Relaxed structures: P-3m1 Zr5Te6(11-20) on R-3m GeSb2Te4(0001)

1 cell of Zr5Te6(11-20) on 10 of GeSb2Te4(0001), with [0001] along [10-10]; the film is strained by +4.5% and +3.6% in the plane and −3.4% along its normal. The learned potential PET-MAD placed the film on the substrate, for up to three pairs of terminations. DFT then relaxed up to 6 Å on each side of the interface, with the rest of the substrate held and the rest of the film rigid, and the same atoms of each slab alone.

The interface (20 Ge, 40 Sb, 116 Te and 30 Zr atoms), relaxed in r2SCAN+rVV10:
206
Lattice="0 7.3783 0 -21.2992 0 0 0 0 50.4" pbc="T T F"
Te -17.037 2.46 6.745
Te -12.778 2.46 6.745
Te -8.518 2.46 6.745
Te -4.258 2.46 6.745
Te 0.002 2.46 6.745
Te -19.167 6.149 6.745
Te -14.908 6.149 6.745
Te -10.648 6.149 6.745
Te -6.388 6.149 6.745
Te -2.128 6.149 6.745
Sb -19.164 1.232 8.445
Sb -14.904 1.232 8.445
Sb -10.644 1.232 8.445
Sb -6.384 1.232 8.445
Sb -2.124 1.232 8.445
Sb -21.294 4.921 8.445
Sb -17.034 4.921 8.445
Sb -12.774 4.921 8.445
Sb -8.514 4.921 8.445
Sb -4.254 4.921 8.445
Te -17.038 0.002 10.455
Te -12.778 0.002 10.455
Te -8.518 0.002 10.455
Te -4.259 0.002 10.455
Te 0.001 0.002 10.455
Te -19.168 3.692 10.455
Te -14.908 3.692 10.455
Te -10.648 3.692 10.455
Te -6.389 3.692 10.455
Te -2.129 3.692 10.455
Ge -17.039 2.459 12.111
Ge -12.78 2.459 12.111
Ge -8.52 2.459 12.111
Ge -4.26 2.459 12.111
Ge 0 2.459 12.111
Ge -19.169 6.149 12.111
Ge -14.909 6.149 12.111
Ge -10.65 6.149 12.111
Ge -6.39 6.149 12.111
Ge -2.13 6.149 12.111
Te -19.169 1.23 13.8
Te -14.909 1.23 13.8
Te -10.65 1.23 13.8
Te -6.39 1.23 13.8
Te -2.13 1.23 13.8
Te -17.039 4.919 13.8
Te -12.78 4.919 13.8
Te -8.52 4.919 13.8
Te -4.26 4.919 13.8
Te 0 4.919 13.8
Sb -17.039 0 15.809
Sb -12.78 0 15.809
Sb -8.52 0 15.809
Sb -4.26 0 15.809
Sb 0 0 15.809
Sb -19.169 3.689 15.809
Sb -14.909 3.689 15.809
Sb -10.65 3.689 15.809
Sb -6.39 3.689 15.809
Sb -2.13 3.689 15.809
Te -17.039 2.459 17.509
Te -12.78 2.459 17.509
Te -8.52 2.459 17.509
Te -4.26 2.459 17.509
Te 0 2.459 17.509
Te -19.169 6.149 17.509
Te -14.909 6.149 17.509
Te -10.65 6.149 17.509
Te -6.39 6.149 17.509
Te -2.13 6.149 17.509
Te -19.169 1.23 20.464
Te -14.909 1.23 20.464
Te -10.65 1.23 20.464
Te -6.39 1.23 20.464
Te -2.13 1.23 20.464
Te -17.039 4.919 20.464
Te -12.78 4.919 20.464
Te -8.52 4.919 20.464
Te -4.26 4.919 20.464
Te 0 4.919 20.464
Sb -17.039 0 22.164
Sb -12.78 0 22.164
Sb -8.52 0 22.164
Sb -4.26 0 22.164
Sb 0 0 22.164
Sb -19.169 3.689 22.164
Sb -14.909 3.689 22.164
Sb -10.65 3.689 22.164
Sb -6.39 3.689 22.164
Sb -2.13 3.689 22.164
Te -17.039 2.459 24.172
Te -12.78 2.459 24.172
Te -8.52 2.459 24.172
Te -4.26 2.459 24.172
Te 0 2.459 24.172
Te -19.169 6.149 24.172
Te -14.909 6.149 24.172
Te -10.65 6.149 24.172
Te -6.39 6.149 24.172
Te -2.13 6.149 24.172
Ge -19.169 1.23 25.861
Ge -14.909 1.23 25.861
Ge -10.65 1.23 25.861
Ge -6.39 1.23 25.861
Ge -2.13 1.23 25.861
Ge -17.039 4.919 25.861
Ge -12.78 4.919 25.861
Ge -8.52 4.919 25.861
Ge -4.26 4.919 25.861
Ge 0 4.919 25.861
Te -4.301 7.322 27.446
Te -14.86 3.624 27.458
Te -6.374 3.658 27.508
Te -12.803 7.35 27.499
Te -8.524 0.012 27.555
Te -10.659 3.72 27.574
Te -2.092 3.686 27.581
Te -17.077 7.369 27.561
Te -0.004 0.048 27.685
Te -19.158 3.736 27.681
Sb -6.413 6.282 29.327
Sb -12.724 2.569 29.384
Sb -4.29 2.43 29.462
Sb -14.909 6.096 29.454
Sb -16.975 2.49 29.569
Sb -0.095 2.653 29.608
Sb -10.713 6.25 29.618
Sb -2.196 6.206 29.569
Sb -19.105 6.318 29.578
Sb -8.51 2.534 29.665
Te -6.371 1.186 31.124
Te -12.817 4.875 31.115
Te -14.911 1.007 31.253
Te -4.26 4.717 31.254
Te -2.211 1.291 31.382
Te -18.868 1.378 31.408
Te -16.951 4.922 31.371
Te -8.609 5.113 31.364
Te -0.297 5.096 31.4
Te -10.542 1.413 31.465
Zr -16.776 0.939 33.589
Zr -2.444 4.584 33.621
Te -14.416 2.948 33.939
Te -4.67 6.729 33.912
Te -7.311 2.721 34.009
Te -0.03 2.906 34.016
Te -11.84 6.352 34.035
Te -19.107 6.523 34.004
Zr -9.263 4.839 34.135
Zr -9.812 1.012 34.326
Zr -2.364 1.141 34.32
Zr -16.716 4.799 34.303
Zr -6.074 4.792 35.576
Zr -12.837 1.056 35.776
Te -17.848 2.651 35.818
Te -1.287 6.321 35.821
Te -15.518 6.858 35.845
Te -10.851 3.139 35.93
Te -3.629 3.149 35.878
Zr -20.554 0.985 35.959
Te -8.187 6.703 35.954
Zr -5.712 1.11 36.098
Zr -19.857 4.682 36.098
Zr -13.549 4.773 36.059
Zr -2.536 1.028 37.68
Zr -9.701 1.106 37.781
Te -14.445 2.655 37.784
Te -0.211 2.967 37.824
Te -7.278 3.062 37.752
Zr -16.66 4.737 37.79
Te -4.719 6.367 37.792
Te -11.896 6.548 37.791
Te -18.87 6.822 37.806
Zr -6.008 1.066 39.366
Zr -13.473 4.747 39.442
Zr -19.869 4.761 39.449
Te -10.805 3.09 39.643
Te -1.243 6.409 39.646
Te -17.854 2.721 39.666
Te -3.687 2.934 39.66
Te -8.348 6.583 39.664
Te -15.49 6.782 39.657
Zr -12.864 1.018 39.897
Zr -20.493 1.107 39.891
Zr -6.025 4.752 40.045
Zr -16.675 4.754 41.347
Zr -9.902 0.974 41.445
Zr -2.15 1.155 41.441
Te -0.174 3.354 41.639
Te -11.867 6.151 41.637
Te -7.21 2.544 41.7
Te -14.358 3.008 41.666
Zr -9.216 4.63 41.734
Zr -2.831 4.871 41.739
Te -18.976 6.512 41.66
Te -4.836 6.958 41.704
Zr -16.657 1.063 41.899
Zr -13.008 0.95 42.979
Zr -20.332 1.18 42.979
Zr -6.023 4.75 43.034
Te -10.776 2.65 43.631
Te -18.002 2.883 43.623
Te -15.335 6.607 43.622
Te -1.268 6.855 43.625
Te -3.699 3.085 43.714
Te -8.347 6.412 43.714

The strained slab of P-3m1 Zr5Te6(11-20) alone (36 Te and 30 Zr atoms), relaxed in r2SCAN+rVV10:
66
Lattice="0 7.3783 0 -21.2992 0 0 0 0 23.04" pbc="T T F"
Te -7.437 2.713 6.524
Te -14.557 2.873 6.537
Te -0.32 2.937 6.532
Te -18.831 6.516 6.532
Te -4.601 6.671 6.526
Te -11.689 6.421 6.554
Zr -16.704 1.007 7.081
Zr -2.545 4.711 7.094
Zr -9.362 4.749 7.232
Zr -9.728 1.02 7.442
Zr -2.406 1.053 7.466
Zr -16.678 4.714 7.501
Zr -6.068 4.697 8.303
Zr -20.479 1.041 8.517
Zr -12.807 0.968 8.551
Zr -19.889 4.721 8.743
Zr -5.793 1.016 8.801
Te -10.943 3.138 8.848
Zr -13.502 4.678 8.76
Te -1.127 6.317 8.838
Te -17.979 2.618 8.865
Te -3.768 3.068 8.886
Te -8.129 6.593 8.856
Te -15.364 6.81 8.851
Te -7.278 2.984 10.498
Zr -9.705 1.048 10.581
Zr -2.514 0.972 10.55
Te -14.426 2.628 10.569
Te -0.152 2.889 10.554
Te -4.738 6.347 10.569
Te -11.905 6.488 10.58
Te -18.935 6.771 10.558
Zr -16.674 4.709 10.65
Zr -6.017 1.019 12.176
Zr -19.879 4.714 12.258
Zr -13.483 4.7 12.251
Te -17.863 2.674 12.475
Te -3.697 2.887 12.469
Te -10.815 3.043 12.453
Te -1.253 6.362 12.456
Te -8.358 6.536 12.473
Te -15.5 6.736 12.467
Zr -12.873 0.971 12.706
Zr -20.503 1.06 12.7
Zr -6.034 4.705 12.854
Zr -16.685 4.707 14.156
Zr -9.912 0.927 14.254
Zr -2.159 1.109 14.251
Te -0.184 3.307 14.448
Te -11.877 6.104 14.446
Te -7.22 2.497 14.509
Te -14.368 2.961 14.475
Zr -9.226 4.583 14.543
Zr -2.84 4.824 14.549
Te -18.985 6.465 14.469
Te -4.845 6.911 14.514
Zr -16.667 1.016 14.709
Zr -13.018 0.903 15.788
Zr -20.342 1.133 15.788
Zr -6.032 4.703 15.843
Te -10.785 2.603 16.44
Te -18.011 2.836 16.432
Te -15.345 6.56 16.431
Te -1.277 6.808 16.434
Te -3.708 3.038 16.523
Te -8.356 6.365 16.523

The interface (20 Ge, 40 Sb, 116 Te and 30 Zr atoms), relaxed in r2SCAN+rVV10:
206
Lattice="0 7.3783 0 -21.2992 0 0 0 0 50.4" pbc="T T F"
Te -17.037 2.46 6.639
Te -12.778 2.46 6.639
Te -8.518 2.46 6.639
Te -4.258 2.46 6.639
Te 0.002 2.46 6.639
Te -19.167 6.149 6.639
Te -14.908 6.149 6.639
Te -10.648 6.149 6.639
Te -6.388 6.149 6.639
Te -2.128 6.149 6.639
Sb -19.164 1.232 8.339
Sb -14.904 1.232 8.339
Sb -10.644 1.232 8.339
Sb -6.384 1.232 8.339
Sb -2.124 1.232 8.339
Sb -21.294 4.921 8.339
Sb -17.034 4.921 8.339
Sb -12.774 4.921 8.339
Sb -8.514 4.921 8.339
Sb -4.254 4.921 8.339
Te -17.038 0.002 10.349
Te -12.778 0.002 10.349
Te -8.518 0.002 10.349
Te -4.259 0.002 10.349
Te 0.001 0.002 10.349
Te -19.168 3.692 10.349
Te -14.908 3.692 10.349
Te -10.648 3.692 10.349
Te -6.389 3.692 10.349
Te -2.129 3.692 10.349
Ge -17.039 2.459 12.005
Ge -12.78 2.459 12.005
Ge -8.52 2.459 12.005
Ge -4.26 2.459 12.005
Ge 0 2.459 12.005
Ge -19.169 6.149 12.005
Ge -14.909 6.149 12.005
Ge -10.65 6.149 12.005
Ge -6.39 6.149 12.005
Ge -2.13 6.149 12.005
Te -19.169 1.23 13.694
Te -14.909 1.23 13.694
Te -10.65 1.23 13.694
Te -6.39 1.23 13.694
Te -2.13 1.23 13.694
Te -17.039 4.919 13.694
Te -12.78 4.919 13.694
Te -8.52 4.919 13.694
Te -4.26 4.919 13.694
Te 0 4.919 13.694
Sb -17.039 0 15.703
Sb -12.78 0 15.703
Sb -8.52 0 15.703
Sb -4.26 0 15.703
Sb 0 0 15.703
Sb -19.169 3.689 15.703
Sb -14.909 3.689 15.703
Sb -10.65 3.689 15.703
Sb -6.39 3.689 15.703
Sb -2.13 3.689 15.703
Te -17.039 2.459 17.403
Te -12.78 2.459 17.403
Te -8.52 2.459 17.403
Te -4.26 2.459 17.403
Te 0 2.459 17.403
Te -19.169 6.149 17.403
Te -14.909 6.149 17.403
Te -10.65 6.149 17.403
Te -6.39 6.149 17.403
Te -2.13 6.149 17.403
Te -19.169 1.23 20.358
Te -14.909 1.23 20.358
Te -10.65 1.23 20.358
Te -6.39 1.23 20.358
Te -2.13 1.23 20.358
Te -17.039 4.919 20.358
Te -12.78 4.919 20.358
Te -8.52 4.919 20.358
Te -4.26 4.919 20.358
Te 0 4.919 20.358
Sb -17.039 0 22.058
Sb -12.78 0 22.058
Sb -8.52 0 22.058
Sb -4.26 0 22.058
Sb 0 0 22.058
Sb -19.169 3.689 22.058
Sb -14.909 3.689 22.058
Sb -10.65 3.689 22.058
Sb -6.39 3.689 22.058
Sb -2.13 3.689 22.058
Te -17.039 2.459 24.067
Te -12.78 2.459 24.067
Te -8.52 2.459 24.067
Te -4.26 2.459 24.067
Te 0 2.459 24.067
Te -19.169 6.149 24.067
Te -14.909 6.149 24.067
Te -10.65 6.149 24.067
Te -6.39 6.149 24.067
Te -2.13 6.149 24.067
Ge -19.169 1.23 25.755
Ge -14.909 1.23 25.755
Ge -10.65 1.23 25.755
Ge -6.39 1.23 25.755
Ge -2.13 1.23 25.755
Ge -17.039 4.919 25.755
Ge -12.78 4.919 25.755
Ge -8.52 4.919 25.755
Ge -4.26 4.919 25.755
Ge 0 4.919 25.755
Te -12.785 0.025 27.419
Te -4.257 0.017 27.435
Te -19.112 3.644 27.438
Te -10.624 3.679 27.424
Te -6.396 3.718 27.422
Te -17.08 7.348 27.418
Te -8.523 7.376 27.379
Te -21.286 0.034 27.45
Te -14.919 3.741 27.455
Te -2.148 3.702 27.48
Sb -21.287 2.438 29.448
Sb -8.566 2.444 29.411
Sb -17.102 2.487 29.431
Sb -4.239 2.54 29.439
Sb -14.907 6.107 29.414
Sb -6.445 6.109 29.43
Sb -19.124 6.163 29.433
Sb -10.649 6.18 29.377
Sb -12.761 2.497 29.506
Sb -2.164 6.231 29.479
Te -19.164 1.16 31.127
Te -10.659 1.246 31.094
Te -2.127 1.355 31.118
Te -17.022 4.88 31.111
Te -8.547 4.85 31.1
Te -12.777 5.011 31.103
Te -4.283 5.002 31.101
Te -6.475 1.178 31.28
Te -14.777 1.308 31.311
Te -0.041 4.964 31.264
Te -18.996 3.264 33.909
Te -4.684 2.941 34.008
Te -11.995 3.113 34.042
Te -2.395 6.698 33.96
Te -9.342 6.811 34.027
Te -16.678 7.014 33.969
Zr -6.958 1.182 34.318
Zr -14.392 1.371 34.336
Zr -0.043 4.972 34.368
Zr -10.665 1.269 35.72
Te -1.205 2.792 35.806
Te -8.326 3.157 35.817
Zr -18.159 5.069 35.837
Te -13.024 6.768 35.821
Te -20.16 7.148 35.797
Te -15.457 3.485 35.872
Zr -3.218 4.862 35.858
Te -5.91 6.452 35.876
Zr -3.906 1.197 36.142
Zr -17.454 1.353 36.127
Zr -10.678 4.96 36.188
Zr -0.029 4.969 37.469
Zr -14.48 1.284 37.655
Zr -6.885 1.264 37.661
Te -11.849 2.91 37.905
Te -19.021 3.153 37.866
Te -4.859 3.343 37.874
Te -16.511 6.587 37.861
Te -2.335 6.781 37.88
Te -9.507 7.014 37.904
Zr -13.825 4.97 38.037
Zr -7.533 4.955 38.037
Zr -0.021 1.277 38.177
Zr -17.713 1.183 39.698
Zr -3.659 1.367 39.698
Te -15.472 3.163 39.73
Zr -10.68 4.966 39.699
Te -5.892 6.762 39.727
Te -8.422 2.861 39.766
Te -1.318 3.324 39.755
Te -20.041 6.594 39.751
Te -12.941 7.064 39.768
Zr -0.017 1.272 41.43
Te -12.016 2.841 41.529
Te -19.124 3.181 41.467
Te -4.913 3.452 41.459
Zr -7.46 4.947 41.501
Zr -13.907 4.975 41.504
Te -16.452 6.473 41.462
Te -2.232 6.762 41.467
Te -9.342 7.082 41.509
Zr -14.565 1.262 41.735
Zr -6.809 1.288 41.734
Zr -0.039 4.963 41.999
Zr -17.652 1.236 42.844
Zr -3.703 1.329 42.847
Zr -10.675 4.966 42.804
Zr -17.979 4.954 43.213
Zr -3.368 4.96 43.201
Zr -10.663 1.274 43.316
Te -1.389 2.947 43.8
Te -15.679 3.196 43.788
Te -8.495 3.161 43.775
Te -5.659 6.733 43.785
Te -12.846 6.764 43.769
Te -19.956 6.969 43.799

The strained slab of P-3m1 Zr5Te6(11-20) alone (36 Te and 30 Zr atoms), relaxed in r2SCAN+rVV10:
66
Lattice="0 7.3783 0 -21.2992 0 0 0 0 23.04" pbc="T T F"
Te -19.032 3.334 6.492
Te -2.343 6.578 6.487
Te -4.788 2.812 6.586
Te -12.021 3.096 6.65
Te -16.581 7.104 6.589
Te -9.353 6.822 6.65
Zr -7.018 1.138 7.242
Zr -14.354 1.401 7.243
Zr -0.037 4.958 7.192
Zr -10.688 1.27 8.359
Te -1.252 2.771 8.538
Zr -3.26 4.878 8.478
Zr -18.108 5.044 8.474
Te -20.121 7.146 8.533
Te -8.377 3.187 8.561
Te -15.479 3.541 8.635
Te -5.893 6.374 8.633
Te -12.998 6.729 8.564
Zr -3.929 1.194 8.803
Zr -17.448 1.345 8.804
Zr -10.686 4.958 8.877
Zr -0.038 4.959 10.169
Zr -6.911 1.249 10.325
Zr -14.462 1.288 10.327
Te -19.018 3.151 10.545
Te -2.347 6.778 10.544
Te -11.844 2.91 10.598
Te -4.853 3.317 10.561
Te -16.521 6.601 10.562
Te -9.529 7.007 10.594
Zr -13.828 4.962 10.78
Zr -7.547 4.953 10.776
Zr -0.021 1.272 10.905
Zr -17.719 1.177 12.415
Zr -3.664 1.362 12.415
Te -15.477 3.157 12.447
Zr -10.685 4.96 12.416
Te -5.897 6.757 12.444
Te -8.428 2.855 12.483
Te -1.323 3.318 12.473
Te -20.046 6.588 12.468
Te -12.946 7.059 12.485
Zr -0.022 1.266 14.147
Te -12.021 2.836 14.246
Te -19.129 3.176 14.184
Te -4.918 3.446 14.177
Zr -7.465 4.941 14.218
Zr -13.912 4.969 14.221
Te -16.457 6.467 14.179
Te -2.237 6.756 14.184
Te -9.348 7.076 14.226
Zr -14.57 1.256 14.452
Zr -6.814 1.283 14.451
Zr -0.044 4.957 14.716
Zr -10.68 4.96 15.521
Zr -17.657 1.23 15.561
Zr -3.708 1.323 15.565
Zr -17.984 4.948 15.93
Zr -3.373 4.955 15.918
Zr -10.668 1.269 16.033
Te -1.394 2.941 16.517
Te -15.684 3.19 16.505
Te -8.5 3.155 16.492
Te -5.664 6.728 16.502
Te -12.851 6.758 16.486
Te -19.961 6.963 16.516
